Relaxed surfaces of HfZr2TeC (Cmcm)

Miller indices refer to the conventional cell with roughly a = 3.5 Å, b = 11.9 Å, c = 8.8 Å. A slab's termination, or an adsorbate's site, needn't be the most stable one. Unless it was free, the lattice is the bulk crystal's, which may come from another functional.

A (010) slab (8 C, 8 Hf, 8 Te and 16 Zr atoms), relaxed in RPBE with the first 20 atoms held:
40
Lattice="7.065 0 0 0 8.869 0 0 0 27.2394" pbc="T T F"
C 0 0 10.698
C 3.533 0 10.698
C 0 4.435 10.698
C 3.533 4.435 10.698
Hf 0 6.652 11.255
Hf 3.533 6.652 11.255
Zr 1.766 0.476 12.176
Zr 5.299 0.476 12.176
Zr 1.766 3.958 12.176
Zr 5.299 3.958 12.176
Te 1.766 6.652 13.62
Te 5.299 6.652 13.62
Te 0 2.217 13.895
Te 3.533 2.217 13.895
Zr 0 4.911 15.339
Zr 3.533 4.911 15.339
Zr 0 8.393 15.339
Zr 3.533 8.393 15.339
Hf 1.766 2.217 16.26
Hf 5.299 2.217 16.26
Te 0 6.652 7.55
Te 1.761 2.217 7.814
Te 5.304 2.217 7.814
Zr 1.753 4.902 9.288
Zr 5.312 4.902 9.288
Zr 1.753 8.401 9.288
Zr 5.312 8.401 9.288
Hf 0 2.217 10.125
Hf 3.533 2.217 10.116
C 1.763 4.447 16.838
C 5.302 4.447 16.838
C 1.763 8.856 16.838
C 5.302 8.856 16.838
Hf 1.812 6.652 17.418
Hf 5.253 6.652 17.418
Zr 0 0.496 18.203
Zr 3.533 0.498 18.179
Zr 0 3.938 18.203
Zr 3.533 3.937 18.179
Te 0 6.652 19.746

A (010) slab (8 C, 8 Hf, 8 Te and 16 Zr atoms), relaxed in RPBE with the first 27 atoms held:
40
Lattice="7.065 0 0 0 8.869 0 0 0 27.2394" pbc="T T F"
Te 0 6.652 6.244
Zr 0 0.496 7.786
Zr 3.533 0.498 7.81
Zr 0 3.938 7.786
Zr 3.533 3.937 7.81
Hf 1.812 6.652 8.571
Hf 5.253 6.652 8.571
C 1.763 4.447 9.152
C 5.302 4.447 9.152
C 1.763 8.856 9.152
C 5.302 8.856 9.152
Hf 1.766 2.217 9.73
Hf 5.299 2.217 9.73
Zr 0 4.911 10.651
Zr 3.533 4.911 10.651
Zr 0 8.393 10.651
Zr 3.533 8.393 10.651
Te 0 2.217 12.094
Te 3.533 2.217 12.094
Te 1.766 6.652 12.37
Te 5.299 6.652 12.37
Zr 1.766 0.476 13.813
Zr 5.299 0.476 13.813
Zr 1.766 3.958 13.813
Zr 5.299 3.958 13.813
Hf 0 6.652 14.735
Hf 3.533 6.652 14.735
C 0 0.002 15.318
C 3.533 0.008 15.315
C 0 4.433 15.318
C 3.533 4.426 15.315
Hf 0 2.217 15.873
Hf 3.533 2.217 15.884
Zr 1.752 4.904 16.711
Zr 5.313 4.904 16.711
Zr 1.752 8.4 16.711
Zr 5.313 8.4 16.711
Te 1.761 2.217 18.188
Te 5.304 2.217 18.188
Te 0 6.652 18.455

A (010) slab with O added as an adsorbate (8 C, 8 Hf, 1 O, 8 Te and 16 Zr atoms), relaxed in RPBE with the first 29 atoms held:
41
Lattice="7.065 0 0 0 8.869 0 0 0 27.2394" pbc="T T F"
Te 0 6.652 6.3
Te 1.761 2.217 6.564
Te 5.304 2.217 6.564
Zr 1.753 4.902 8.038
Zr 5.312 4.902 8.038
Zr 1.753 8.401 8.038
Zr 5.312 8.401 8.038
Hf 0 2.217 8.875
Hf 3.533 2.217 8.866
C 0 0 9.448
C 3.533 0 9.448
C 0 4.435 9.448
C 3.533 4.435 9.448
Hf 0 6.652 10.005
Hf 3.533 6.652 10.005
Zr 1.766 0.476 10.926
Zr 5.299 0.476 10.926
Zr 1.766 3.958 10.926
Zr 5.299 3.958 10.926
Te 1.766 6.652 12.37
Te 5.299 6.652 12.37
Te 0 2.217 12.645
Te 3.533 2.217 12.645
Zr 0 4.911 14.089
Zr 3.533 4.911 14.089
Zr 0 8.393 14.089
Zr 3.533 8.393 14.089
Hf 1.766 2.217 15.01
Hf 5.299 2.217 15.01
C 1.773 4.459 15.585
C 5.292 4.459 15.585
C 1.767 8.844 15.61
C 5.298 8.844 15.61
Hf 1.873 6.639 16.245
Hf 5.192 6.639 16.245
Zr 3.533 0.596 16.919
Zr 0 3.936 16.944
Zr 0 0.479 16.963
Zr 3.533 4.066 16.974
O 3.533 6.189 17.472
Te 0 6.637 18.529

A (010) slab with O added as an adsorbate (8 C, 8 Hf, 1 O, 8 Te and 16 Zr atoms), relaxed in RPBE with the first 29 atoms held:
41
Lattice="7.065 0 0 0 8.869 0 0 0 27.2394" pbc="T T F"
Te 0 6.652 6.3
Te 1.761 2.217 6.564
Te 5.304 2.217 6.564
Zr 1.753 4.902 8.038
Zr 5.312 4.902 8.038
Zr 1.753 8.401 8.038
Zr 5.312 8.401 8.038
Hf 0 2.217 8.875
Hf 3.533 2.217 8.866
C 0 0 9.448
C 3.533 0 9.448
C 0 4.435 9.448
C 3.533 4.435 9.448
Hf 0 6.652 10.005
Hf 3.533 6.652 10.005
Zr 1.766 0.476 10.926
Zr 5.299 0.476 10.926
Zr 1.766 3.958 10.926
Zr 5.299 3.958 10.926
Te 1.766 6.652 12.37
Te 5.299 6.652 12.37
Te 0 2.217 12.645
Te 3.533 2.217 12.645
Zr 0 4.911 14.089
Zr 3.533 4.911 14.089
Zr 0 8.393 14.089
Zr 3.533 8.393 14.089
Hf 1.766 2.217 15.01
Hf 5.299 2.217 15.01
C 1.772 4.459 15.597
C 5.293 4.459 15.597
C 1.772 8.844 15.597
C 5.293 8.844 15.597
Hf 1.862 6.652 16.229
Hf 5.203 6.652 16.229
Zr 3.532 0.453 16.944
Zr 3.532 3.981 16.944
Zr 0 0.481 16.955
Zr 0 3.954 16.955
O 3.533 6.652 17.446
Te 0 6.652 18.529
